Relaxed point defects in CuGaTeSe (I212121)

Each is one defect in a periodic cell, named by the atoms that it adds and removes. Nearby atoms may have rearranged, and its site needn't be the most stable one. Unless it was free, the lattice is the bulk crystal's, which may come from another functional.

Ti in place of one Ga atom (Cu12Ga11Se12Te12Ti, charge +1), loosely relaxed in r2SCAN+rVV10:
48
Lattice="-2.8944 -8.724 -5.7419 2.8944 -8.724 5.7419 -11.5778 0 0" pbc="T T T"
Se -7.22 -8.726 -5.739
Cu -8.695 -7.275 -4.476
Cu -2.869 -7.245 -4.456
Ga -11.61 -10.19 -4.377
Ga -5.76 -10.162 -4.376
Te -1.579 -11.651 -2.859
Te -7.315 -11.612 -2.878
Te -10.019 -8.759 -2.901
Te -4.236 -8.691 -2.862
Te -7.367 -5.807 -2.888
Te -1.526 -5.799 -2.861
Ga -11.587 -13.088 -1.361
Ga -11.511 -7.258 -1.413
Ga -5.844 -7.267 -1.395
Ga -5.8 -13.066 -1.348
Cu -8.682 -10.177 -1.285
Cu -2.893 -10.148 -1.27
Cu -8.695 -4.351 -1.287
Cu -2.909 -4.384 -1.248
Se -7.235 -14.539 -0.008
Se -1.449 -14.537 0.001
Se -10.117 -11.652 -0.017
Se -4.333 -11.637 0.006
Se -1.337 -8.769 -0.025
Se -7.237 -8.724 -0.003
Se -10.113 -5.825 -0.004
Se -4.407 -5.809 0.017
Se -7.259 -2.9 -0.004
Se -1.443 -2.914 0.015
Se -10.133 -0.009 0.001
Ti -2.891 -7.329 1.213
Cu 0.047 -10.245 1.321
Cu -5.76 -10.139 1.286
Cu -0.005 -4.404 1.29
Cu -5.824 -4.302 1.305
Ga -8.661 -13.062 1.363
Ga -2.902 -13.1 1.363
Ga -8.677 -7.278 1.361
Te -1.361 -11.659 2.888
Te -7.12 -11.595 2.866
Te -4.392 -8.701 2.895
Te 1.354 -8.724 2.873
Te -1.414 -5.864 2.853
Te -7.146 -5.811 2.865
Ga -8.688 -10.183 4.384
Ga -2.873 -10.196 4.419
Cu -5.819 -7.254 4.476
Cu 0.011 -7.263 4.465

Ti in place of one Ga atom (Cu12Ga11Se12Te12Ti, charge -1, atomic moments summing to 1.6 μB), relaxed in r2SCAN+rVV10:
48
Lattice="-2.8944 -8.724 -5.7419 2.8944 -8.724 5.7419 -11.5778 0 0" pbc="T T T"
Se -13.058 -8.738 -5.706
Cu -8.659 -7.263 -4.542
Ga -11.585 -10.184 -4.376
Ga -5.786 -10.169 -4.362
Cu -2.89 -7.251 -4.419
Te -7.3 -11.646 -2.852
Te -1.551 -11.645 -2.888
Te -9.969 -8.738 -2.945
Te -7.372 -5.793 -2.935
Te -4.27 -8.697 -2.838
Te -1.527 -5.825 -2.82
Ga -11.59 -13.086 -1.356
Ga -5.721 -13.101 -1.358
Ga -11.524 -7.349 -1.4
Ga -5.837 -7.196 -1.378
Cu -8.679 -10.182 -1.29
Cu -2.881 -10.159 -1.287
Cu -8.704 -4.361 -1.296
Cu -2.933 -4.359 -1.268
Se -1.296 -8.833 -0.062
Se -7.249 -14.536 -0.03
Se -1.435 -14.519 0.036
Se -10.093 -11.677 -0.006
Se -4.343 -11.594 0.02
Se -7.238 -8.711 -0.01
Se -10.127 -5.849 -0.021
Se -4.462 -5.744 -0.024
Se -7.268 -2.918 0.009
Se -1.453 -2.917 0.019
Ti -2.881 -7.299 1.191
Cu 0.091 -10.234 1.309
Cu -5.786 -10.137 1.323
Cu 0.004 -4.399 1.287
Cu -5.84 -4.309 1.327
Ga -8.675 -13.127 1.375
Ga -2.894 -13.045 1.365
Ga -8.677 -7.273 1.357
Te -7.166 -11.624 2.866
Te -1.356 -11.607 2.878
Te -4.426 -8.694 2.904
Te 1.365 -8.714 2.889
Te -7.154 -5.824 2.89
Te -1.357 -5.845 2.88
Ga -8.7 -10.188 4.402
Ga -2.943 -10.166 4.387
Cu -5.832 -7.294 4.488
Cu 0.029 -7.234 4.477
Se -1.412 -8.747 5.715

Ti in place of one Ga atom (Cu12Ga11Se12Te12Ti, atomic moments summing to 0.8 μB), loosely relaxed in r2SCAN+rVV10:
48
Lattice="-2.8944 -8.724 -5.7419 2.8944 -8.724 5.7419 -11.5778 0 0" pbc="T T T"
Se -13.043 -8.74 -5.72
Cu -8.681 -7.27 -4.51
Ga -11.6 -10.195 -4.378
Ga -5.779 -10.172 -4.374
Cu -2.878 -7.246 -4.437
Te -1.571 -11.654 -2.876
Te -7.314 -11.626 -2.867
Te -9.999 -8.754 -2.93
Te -4.259 -8.698 -2.863
Te -7.369 -5.804 -2.914
Te -1.518 -5.807 -2.848
Ga -11.592 -13.087 -1.361
Ga -11.506 -7.299 -1.415
Ga -5.842 -7.237 -1.39
Ga -5.769 -13.064 -1.341
Cu -8.684 -10.177 -1.291
Cu -2.894 -10.155 -1.294
Cu -8.694 -4.352 -1.295
Cu -2.915 -4.37 -1.268
Se -1.329 -8.785 -0.07
Se -7.243 -14.524 -0.009
Se -1.441 -14.532 0.014
Se -10.112 -11.659 -0.016
Se -4.332 -11.61 0.02
Se -7.242 -8.717 -0.009
Se -10.116 -5.835 -0.015
Se -4.416 -5.798 -0.021
Se -7.256 -2.919 0.01
Se -1.445 -2.914 0.014
Se -4.322 -0.017 -0.009
Ti -2.877 -7.322 1.233
Cu 0.052 -10.233 1.299
Cu -5.764 -10.121 1.301
Cu -0.006 -4.412 1.286
Cu -5.815 -4.323 1.31
Ga -8.665 -13.074 1.371
Ga -2.896 -13.08 1.363
Ga -8.679 -7.278 1.359
Te -7.129 -11.594 2.868
Te -1.358 -11.637 2.876
Te -4.418 -8.704 2.94
Te 1.356 -8.725 2.872
Te -7.153 -5.816 2.878
Te -1.38 -5.838 2.91
Ga -8.694 -10.182 4.389
Ga -2.904 -10.198 4.408
Cu -5.834 -7.257 4.502
Cu 0.025 -7.265 4.478
